Relaxed structures from a DFT study of N on O's site in amorphous In-Ga-Zn oxide (In:Ga:Zn = 3:2:1)

They can include metastable forms and reference structures, such as a clean host or a free molecule. Learned potentials proposed many of the starting structures, and made any amorphous part.

A periodic cell (Ga24In36NO101Zn12, charge -1), relaxed in HSE06:
174
Lattice="12.9798 0 0 0 12.9798 0 0 0 12.9798" pbc="T T T"
In 1.534 10.931 -0.001
O 1.88 6.774 0.064
O 3.616 11.239 0.191
O 4.498 4.997 0.298
Ga 10.051 1.109 0.52
In 8.09 3.319 0.528
In 8.285 7.562 0.46
O 0.464 9.251 0.605
O 8.205 1.13 0.746
In 4.542 2.955 0.749
In 10.96 5.037 0.679
O 4.285 8.602 0.871
Zn 4.039 0.05 1.138
Ga 0.929 3.751 1.106
O 8.944 5.457 1.076
O 10.184 2.862 1.219
O 12.075 6.786 1.188
O 11.163 12.813 1.174
In 9.884 10.861 1.332
In 0.24 0.431 1.536
Ga 5.739 5.778 1.543
Zn 2.862 7.478 1.594
Ga 4.593 10.192 1.707
O 9.418 8.686 1.806
O 0.808 11.456 1.878
O 0.065 2.388 2
O 6.761 4.142 2.04
O 5.457 1.508 2.071
O 5.34 11.88 2.115
O 2.418 0.509 2.159
In 7.09 0.176 2.276
O 1.563 4.942 2.415
O 4.265 6.339 2.612
O 8.362 11.548 2.586
O 3.968 3.473 2.742
O 6.934 6.773 2.694
In 0.04 9.501 2.663
O 11.516 4.774 2.864
O 11.17 10.504 2.9
In 0.05 6.275 3.039
O 1.536 7.896 2.985
O 3.178 10.437 2.987
In 11.32 2.74 3.153
In 8.243 5.196 3.233
O 5.788 9.569 3.175
Ga 3.188 5.004 3.333
Zn 6.131 2.825 3.543
Ga 10.066 8.157 3.492
Ga 1.772 11.914 3.497
In 3.297 1.709 3.61
O 10.386 0.879 3.789
O 11.905 8 3.834
O 0.171 0.131 3.926
In 5.6 7.662 3.969
In 7.575 10.274 4.035
O 7.478 1.302 4.138
O 9.543 6.488 4.231
In 4.62 11.408 4.212
In 11.351 12.03 4.232
O 9.368 3.62 4.28
O 0.886 10.478 4.384
In 2.448 9.085 4.646
O 3.048 12.792 4.634
Ga 9.129 1.785 4.741
O 9.108 9.15 4.734
O 1.769 2.576 4.762
Zn 10.957 5.167 4.832
O 6.711 4.266 4.911
O 3.858 7.619 4.935
O 6.468 11.802 4.928
O 4.893 1.885 4.976
O 3.244 4.934 5.175
O 12.96 5.626 5.171
Ga 0.429 1.425 5.267
O 12.012 2.638 5.266
Zn 12.665 7.559 5.7
O 6.551 8.426 5.695
O 3.862 10.318 5.8
In 6.39 0.578 6.016
In 1.35 4.184 6.092
Zn 8.428 7.812 6.079
In 4.998 3.686 6.16
O 1.456 8.086 6.24
O 11.171 11.438 6.188
In 8.31 4.111 6.384
Zn 2.987 0.971 6.452
O 9.33 2.009 6.571
In 3.448 6.623 6.64
O 10.472 4.761 6.764
O 11.106 7.783 6.84
N 1.061 0.692 6.908
O 7.935 6.108 6.896
O 6.543 2.359 7.049
O 3.32 2.903 7.166
O 4.522 -0.001 7.308
In 11.279 2.84 7.344
O 7.868 12.563 7.282
Ga 5.832 8.703 7.357
Ga 4.277 11.136 7.36
In 12.651 12.225 7.48
O 5.078 5.292 7.597
O 8.607 9.303 7.636
In 10.685 9.768 7.595
O 2.1 5.487 7.688
Zn 1.506 9.305 7.672
O 0.337 3.276 7.813
Ga 10.838 6.252 7.832
Ga 9.496 0.278 7.936
O 4.099 8.195 7.857
O 5.945 10.481 7.886
O 11.284 0.814 8.089
O 12.771 10.23 8.172
Ga 7.825 10.948 8.248
Ga 6.731 5.867 8.328
O 2.786 10.66 8.352
O 7.92 3.989 8.517
Ga 0.966 1.675 8.647
O 6.582 7.719 8.717
O 9.773 11.517 8.702
Ga 7.207 2.293 8.76
In 3.064 4.018 8.914
Zn 0.977 6.396 9.049
Zn 4.338 0.897 9.08
O 12.126 5.935 9.095
O 9.609 6.615 9.182
O 8.678 1.275 9.319
O 1.547 8.203 9.36
O 0.741 12.753 9.414
O 2.666 1.924 9.529
O 10.736 3.378 9.502
In 8.333 8.304 9.653
O 10.706 9.006 9.706
O 5.888 1.675 9.819
Ga 2.156 11.646 9.75
In 3.556 8.431 9.85
O 7.829 10.338 10.091
In 9.06 4.842 10.19
O 7.138 5.718 10.203
In 12.811 9.527 10.244
O 1.465 4.921 10.333
O 3.676 12.447 10.358
O 0.238 2.126 10.492
Ga 9.797 2.111 10.497
In 12.436 4.23 10.612
O 4.089 4.25 10.634
Zn 10.044 10.828 10.604
Ga 10.782 7.225 10.729
O 4.742 9.632 11.03
O 1.664 10.391 10.991
In 12.408 0.177 11.072
O 11.879 11.189 11.149
O 4.287 7.022 11.227
O 12.449 7.776 11.33
O 8.8 3.268 11.515
In 5.769 5.05 11.51
O 10.736 5.45 11.463
In 2.234 1.725 11.592
O 9.15 7.777 11.552
Ga 4.565 11.379 11.563
O 10.618 1.038 11.693
Zn 5.985 1.235 11.685
In 2.795 5.349 11.922
Ga 7.433 10.742 11.88
O 6.207 12.148 11.913
Ga 5.299 8.226 12.336
O 6.268 3.101 12.433
O 9.159 11.08 12.409
O 1.021 0.147 12.491
O 4.1 1.241 12.517
O 12.701 4.245 12.799
O 6.863 9.228 12.761
O 2.349 3.317 12.973
O 6.426 6.648 12.962
Ga 0.221 7.54 12.969
